Relaxed structures from a DFT study of S on P's site at the intrinsic stacking fault on (111) in GaP (F-43m)

They can include metastable forms, forms that only their symmetry keeps from distorting, and reference structures, such as a clean host or a free molecule. Many lattices were held, and may come from another functional. Learned potentials proposed many of the starting structures, and made any amorphous part.

A periodic cell with the fault and a point defect at one site (96 Ga, 95 P and 1 S atoms, charge +1), relaxed in r2SCAN:
192
Lattice="11.5961 -6.695 0 0 13.3901 0 0 0 25.2799" pbc="T T T"
P 9.653 -3.353 2.342
P 5.796 -3.346 2.348
P 3.865 0.011 2.342
P 7.73 0 2.348
P 1.942 3.342 2.342
P 5.8 3.349 2.348
P 9.673 3.342 2.342
P 0 6.693 2.348
P 3.865 6.695 2.348
P 7.73 6.706 2.342
P 1.923 10.037 2.342
S 0 0 2.351
Ga 5.8 -1.118 3.148
Ga 9.664 -1.112 3.148
Ga 7.727 2.231 3.148
Ga 1.932 5.583 3.148
Ga 5.795 5.577 3.148
Ga 3.869 8.926 3.148
Ga 7.722 -4.458 3.154
Ga 2.004 -1.157 3.172
Ga 3.874 2.237 3.154
Ga 0 2.315 3.172
Ga 9.591 5.538 3.172
Ga 0 8.917 3.154
P 7.725 -4.459 5.512
P 1.922 -1.108 5.515
P 5.797 -1.112 5.508
P 9.662 -1.116 5.508
P 0 2.222 5.515
P 3.87 2.236 5.512
P 7.733 2.233 5.509
P 1.934 5.579 5.508
P 5.799 5.583 5.508
P 9.673 5.587 5.515
P 0 8.922 5.512
P 3.863 8.928 5.508
Ga 9.651 -5.57 6.309
Ga 3.87 -2.233 6.3
Ga 7.729 -2.227 6.305
Ga 1.944 1.125 6.309
Ga 5.801 1.117 6.305
Ga 9.661 1.115 6.305
Ga 0 4.471 6.301
Ga 3.867 4.468 6.305
Ga 7.726 4.462 6.3
Ga 1.934 7.81 6.305
Ga 5.794 7.813 6.305
Ga 0 11.146 6.308
P 9.663 -5.576 8.666
P 3.862 -2.227 8.661
P 7.729 -2.228 8.664
P 1.932 1.119 8.666
P 5.799 1.119 8.665
P 9.663 1.117 8.665
P 0 4.463 8.661
P 3.866 4.467 8.665
P 7.733 4.468 8.661
P 1.932 7.812 8.665
P 5.796 7.814 8.664
P -0.001 11.161 8.666
Ga 5.796 -3.344 9.459
Ga 9.662 -3.343 9.461
Ga 0 0.003 9.461
Ga 3.867 0.003 9.461
Ga 7.731 0.003 9.462
Ga 9.663 3.348 9.46
Ga 1.934 3.352 9.461
Ga 5.799 3.351 9.459
Ga 0 6.696 9.459
Ga 3.865 6.698 9.462
Ga 7.729 6.698 9.46
Ga 1.933 10.044 9.46
P 5.797 -3.345 11.832
P 9.663 -3.345 11.833
P 0 0.002 11.834
P 3.865 0.002 11.833
P 7.731 0.002 11.835
P 1.932 3.35 11.834
P 5.799 3.35 11.832
P 9.663 3.35 11.833
P 0 6.697 11.833
P 3.865 6.698 11.835
P 7.731 6.697 11.833
P 1.933 10.045 11.833
Ga 9.663 -5.577 12.629
Ga 3.865 -2.229 12.63
Ga 7.73 -2.23 12.629
Ga 1.933 1.118 12.629
Ga 5.798 1.118 12.629
Ga 9.663 1.118 12.629
Ga 0 4.466 12.63
Ga 3.865 4.465 12.629
Ga 7.731 4.466 12.63
Ga 1.932 7.813 12.629
Ga 5.798 7.814 12.629
Ga 0 11.16 12.629
P 9.664 -5.577 15.005
P 3.867 -2.23 15.006
P 7.732 -2.23 15.005
P 1.934 1.118 15.005
P 5.799 1.118 15.005
P 9.664 1.119 15.005
P 0.001 4.466 15.006
P 3.866 4.466 15.005
P 7.731 4.465 15.006
P 1.933 7.814 15.005
P 5.799 7.813 15.005
P 0.001 11.161 15.005
Ga 5.8 -3.346 15.794
Ga 9.665 -3.345 15.793
Ga 0.001 0.002 15.793
Ga 3.866 0.002 15.793
Ga 7.732 0.003 15.792
Ga 1.934 3.35 15.793
Ga 5.798 3.349 15.794
Ga 9.665 3.35 15.793
Ga 0.001 6.698 15.794
Ga 3.866 6.698 15.792
Ga 7.732 6.698 15.793
Ga 1.934 10.045 15.793
P 5.8 -3.348 18.162
P 9.664 -3.347 18.161
P 0 0 18.161
P 3.866 0 18.161
P 7.731 0 18.159
P 1.933 3.348 18.161
P 5.797 3.347 18.162
P 9.663 3.348 18.161
P 0 6.697 18.162
P 3.866 6.695 18.159
P 7.731 6.695 18.161
P 1.933 10.043 18.161
Ga 7.733 -4.464 18.946
Ga 1.933 -1.116 18.943
Ga 5.799 -1.116 18.944
Ga 9.664 -1.115 18.944
Ga 0 2.232 18.943
Ga 3.864 2.231 18.946
Ga 7.731 2.231 18.943
Ga 1.933 5.58 18.944
Ga 5.798 5.579 18.943
Ga 9.664 5.579 18.943
Ga 0 8.929 18.946
Ga 3.866 8.926 18.944
P 7.732 -4.465 21.319
P 1.934 -1.117 21.316
P 5.8 -1.117 21.314
P 9.663 -1.115 21.314
P 0 2.232 21.316
P 3.864 2.23 21.319
P 7.729 2.23 21.314
P 1.933 5.58 21.314
P 5.796 5.578 21.314
P 9.662 5.578 21.316
P 0 8.928 21.319
P 3.867 8.925 21.314
Ga 9.666 -5.582 22.095
Ga 3.869 -2.234 22.095
Ga 7.733 -2.232 22.099
Ga 1.93 1.113 22.095
Ga 5.798 1.113 22.099
Ga 9.662 1.116 22.099
Ga 0 4.466 22.095
Ga 3.864 4.463 22.099
Ga 7.728 4.461 22.095
Ga 1.934 7.811 22.099
Ga 5.798 7.808 22.099
Ga 0 11.161 22.095
P 9.654 -5.575 24.48
P 3.871 -2.236 24.467
P 7.73 -2.232 24.471
P 1.941 1.12 24.48
P 5.799 1.114 24.471
P 9.662 1.114 24.471
P 0 4.469 24.467
P 3.865 4.464 24.471
P 7.725 4.459 24.467
P 1.933 7.809 24.471
P 5.797 7.809 24.471
P 0 11.147 24.48
Ga 0 -0.001 25.173
Ga 5.803 -3.351 25.26
Ga 9.666 -3.335 25.252
Ga 3.875 -0.01 25.252
Ga 7.731 -0.001 25.259
Ga 5.793 3.344 25.26
Ga 9.651 3.343 25.252
Ga 1.929 3.359 25.252
Ga 0 6.7 25.26
Ga 3.865 6.694 25.259
Ga 7.721 6.685 25.252
Ga 1.945 10.038 25.252

A periodic cell with the fault and a point defect at one site (96 Ga, 95 P and 1 S atoms, charge +1), relaxed in r2SCAN:
192
Lattice="11.5961 -6.695 0 0 13.3901 0 0 0 25.2799" pbc="T T T"
Ga 9.654 -3.342 -0.002
Ga 3.937 -0.041 0.015
Ga 1.932 3.432 0.016
Ga 5.806 3.353 -0.002
Ga 11.523 6.654 0.015
Ga 1.932 10.033 -0.002
P 9.657 -3.344 2.356
P 0.009 0.007 2.358
P 3.854 0.007 2.359
P 7.729 0.003 2.352
P 11.593 -0.001 2.352
P 1.932 3.337 2.359
P 9.665 3.348 2.352
P 5.802 3.351 2.356
P 3.866 6.694 2.352
P 7.73 6.698 2.352
P 1.931 10.037 2.356
P 5.794 10.043 2.353
Ga 5.802 -1.118 3.144
Ga 9.66 -1.112 3.149
Ga 7.733 2.233 3.149
Ga 11.594 2.23 3.149
Ga 1.932 5.586 3.144
Ga 5.799 5.583 3.149
Ga 9.657 5.577 3.144
Ga 3.866 8.925 3.149
Ga 7.726 8.928 3.149
Ga 11.583 -4.455 3.152
Ga 3.876 2.239 3.153
Ga 1.932 12.261 3.152
P 7.729 -4.462 5.51
P 1.932 -1.115 5.511
P 5.794 -1.113 5.506
P 9.662 -1.114 5.51
P -0.001 2.233 5.511
P 3.865 2.233 5.511
P 7.731 2.233 5.51
P 1.932 5.577 5.506
P 5.798 5.581 5.51
P 9.666 5.582 5.506
P -0.001 8.926 5.51
P 3.865 8.927 5.51
Ga 9.661 -5.577 6.3
Ga 3.865 -2.232 6.3
Ga 7.729 -2.229 6.298
Ga 11.594 -2.229 6.3
Ga 1.932 1.117 6.301
Ga 5.799 1.117 6.3
Ga 9.663 1.117 6.302
Ga 3.866 4.466 6.3
Ga 7.732 4.466 6.298
Ga 1.932 7.811 6.299
Ga 5.798 7.812 6.302
Ga -0.001 11.158 6.3
P 9.663 -5.578 8.662
P 3.865 -2.23 8.662
P 7.73 -2.23 8.661
P 1.933 1.117 8.662
P 5.798 1.117 8.662
P 9.663 1.117 8.664
P 0 4.465 8.662
P 3.865 4.465 8.662
P 7.732 4.465 8.661
P 1.933 7.811 8.661
P 5.798 7.812 8.664
P 0 11.16 8.662
Ga 5.799 -3.346 9.456
Ga 9.663 -3.346 9.455
Ga 0 0.002 9.455
Ga 3.866 0.001 9.456
Ga 7.731 0.001 9.457
Ga 1.933 3.349 9.456
Ga 5.799 3.349 9.454
Ga 9.664 3.349 9.457
Ga 0.001 6.697 9.456
Ga 3.866 6.697 9.457
Ga 7.731 6.696 9.457
Ga 1.933 10.043 9.455
P 5.799 -3.346 11.832
P 9.665 -3.347 11.832
P 0.001 0.001 11.832
P 3.866 0.001 11.832
P 7.732 0 11.833
P 1.934 3.349 11.832
P 5.799 3.348 11.831
P 9.664 3.349 11.833
P 0.002 6.696 11.832
P 3.866 6.696 11.833
P 7.732 6.695 11.833
P 1.934 10.044 11.832
Ga 9.665 -5.578 12.625
Ga 3.866 -2.231 12.625
Ga 7.733 -2.231 12.626
Ga 1.934 1.117 12.625
Ga 5.799 1.117 12.626
Ga 9.664 1.116 12.625
Ga 0.001 4.464 12.626
Ga 3.866 4.464 12.626
Ga 7.731 4.464 12.626
Ga 1.934 7.813 12.626
Ga 5.799 7.812 12.625
Ga 0.001 11.159 12.626
P 9.666 -5.579 15.004
P 3.868 -2.231 15.004
P 7.735 -2.232 15.005
P 1.935 1.116 15.004
P 5.8 1.116 15.004
P 9.666 1.116 15.003
P 0.003 4.464 15.005
P 3.867 4.465 15.005
P 7.731 4.463 15.005
P 1.935 7.814 15.005
P 5.8 7.811 15.003
P 0.002 11.159 15.004
Ga 5.801 -3.348 15.789
Ga 9.668 -3.348 15.792
Ga 0.002 0.001 15.789
Ga 3.868 0.001 15.788
Ga 7.734 0 15.789
Ga 1.935 3.348 15.788
Ga 5.798 3.347 15.792
Ga 9.665 3.348 15.789
Ga 0.002 6.697 15.79
Ga 3.868 6.697 15.789
Ga 7.732 6.695 15.789
Ga 1.935 10.046 15.792
P 5.8 -3.349 18.159
P 9.666 -3.349 18.164
P 0 -0.001 18.161
P 3.868 -0.001 18.16
P 7.733 -0.001 18.158
P 1.934 3.349 18.16
P 5.797 3.346 18.164
P 9.663 3.346 18.158
P 0.001 6.696 18.159
P 3.866 6.697 18.158
P 7.73 6.694 18.158
P 1.934 10.044 18.163
Ga 1.934 -1.113 18.939
Ga 5.802 -1.118 18.939
Ga 9.666 -1.116 18.943
Ga 0.004 2.23 18.939
Ga 3.863 2.23 18.939
Ga 7.732 2.23 18.943
Ga 1.934 5.583 18.939
Ga 5.797 5.58 18.943
Ga 9.661 5.577 18.939
Ga -0.001 8.928 18.942
Ga 3.867 8.927 18.943
Ga 7.732 8.925 18.943
P 11.587 -4.459 21.324
P 5.803 -1.119 21.311
P 9.663 -1.115 21.315
P 3.874 2.236 21.325
P 7.731 2.231 21.314
P 11.595 2.23 21.314
P 1.932 5.585 21.311
P 5.798 5.58 21.314
P 9.658 5.576 21.311
P 3.866 8.926 21.314
P 7.729 8.926 21.314
P 1.932 12.263 21.324
Ga 1.932 1.115 22.017
Ga 3.877 -2.235 22.096
Ga 7.735 -2.234 22.103
Ga 5.807 1.107 22.096
Ga 9.663 1.116 22.103
Ga 0.003 4.475 22.096
Ga 3.862 4.476 22.096
Ga 7.726 4.461 22.103
Ga 11.584 4.459 22.096
Ga 1.933 7.816 22.103
Ga 5.798 7.81 22.103
Ga 9.653 7.802 22.096
P 9.662 -5.568 24.465
P 7.728 -2.231 24.472
P 11.586 -2.237 24.466
S 1.932 1.116 24.474
P 5.797 1.127 24.466
P 9.662 1.116 24.472
P 3.874 4.458 24.466
P 7.732 4.465 24.471
P 1.931 7.809 24.471
P 5.797 7.811 24.472
P 0.008 11.153 24.465
P 3.855 11.153 24.466
Ga 5.801 -3.348 25.272
Ga 7.733 -0.003 25.271
Ga 9.658 3.346 25.271
Ga 0 6.699 25.272
Ga 3.863 6.7 25.271
Ga 7.726 6.692 25.271
